Crystal record: NaLuPoTe (R3m)

NaLuPoTe was built from NaLuPo2 (R-3m; itself a constructed crystal) by making a 1 + 1 superlattice of Po and Te (0001) planes ({111} on the underlying cubic axes).

How was it computed?
r2SCAN: meta-GGA DFT (our DFT code), gave the structure
HSE06: hybrid DFT (our DFT code), at the r2SCAN geometry
PBEsol: plane-wave DFT (our DFT code), relaxed for itself

Computing times, on virtual CPUs of a shared AMD EPYC server
Method | k-points | One run
r2SCAN (our DFT code) | 8×8×8 | 1.9 min on 1 CPU
PBEsol (our DFT code) | 8×8×8 | 86 s on 1 CPU
r2SCAN+D3(BJ)-ATM+SOC (our DFT code) | 8×8×8 | 2.2 min on 2 CPUs
MS0 (VASP) | 8×8×8 | not given
HSE06 (our DFT code) | 4×4×4 | 65 s on 2 CPUs
DD-r2SCANH (our DFT code) | 4×4×4 | 69 s on 2 CPUs
HSE06+BSE (VASP) | 8×8×8 | not given
One run is the wall time to compute the 4-atom cell from scratch, at fixed geometry with those k-points, plus any analysis of its bands, orbitals and charges, which differs between methods. One run of DD-r2SCANH (our DFT code) leaves out the run for its permittivity. The time of a method with +BSE in its name includes its semilocal bands and screening, but not the run whose gap it borrows.

Spin-orbit coupling is left out of the properties listed below, though the crystal holds Te. Spin-orbit coupling splits the 6p bands of Po by 2 eV or more, so the gaps, masses and densities of states of a method without it are rough.

What does the calculation predict?
Band gap (eV): r2SCAN gives 1.44, HSE06 gives 1.75, PBEsol gives 0.89
Formation energy (eV/atom): r2SCAN gives −1.359, PBEsol gives −1.097
Volume per atom (Å³): r2SCAN gives 31.83, PBEsol gives 30.86
Mean static permittivity: r2SCAN gives 14.6, PBEsol gives 16.9
Bulk modulus (GPa): PBEsol gives 31
Harmonic-mean electron mass (m_e): r2SCAN gives 0.446, PBEsol gives 0.412

In r2SCAN the gap is indirect; the valence edge is mainly Po p and Te p; the conduction edge is mainly Lu d. LDA+SOC in the program VASP disagrees on the band gap, giving 0.33 eV.

What is known of its stability?
At 0 K, r2SCAN finds no imaginary vibration at the zone centre.

Where are the atoms?
The crystal is trigonal (R3m). Its primitive cell in POSCAR format:
NaLuPoTe
1.0
4.3988 0 0
-2.1994 3.8095 0
0 2.5397 7.5975
Na Lu Te Po
1 1 1 1
Direct
0.0023 0.0046 0.9931
0.4976 0.9951 0.5073
0.7569 0.5137 0.7294
0.2433 0.4866 0.2701

Na has 3 Po at 3.30 and 3 Te at 3.23 Å; Lu has 3 Po at 3.11 and 3 Te at 3.05 Å.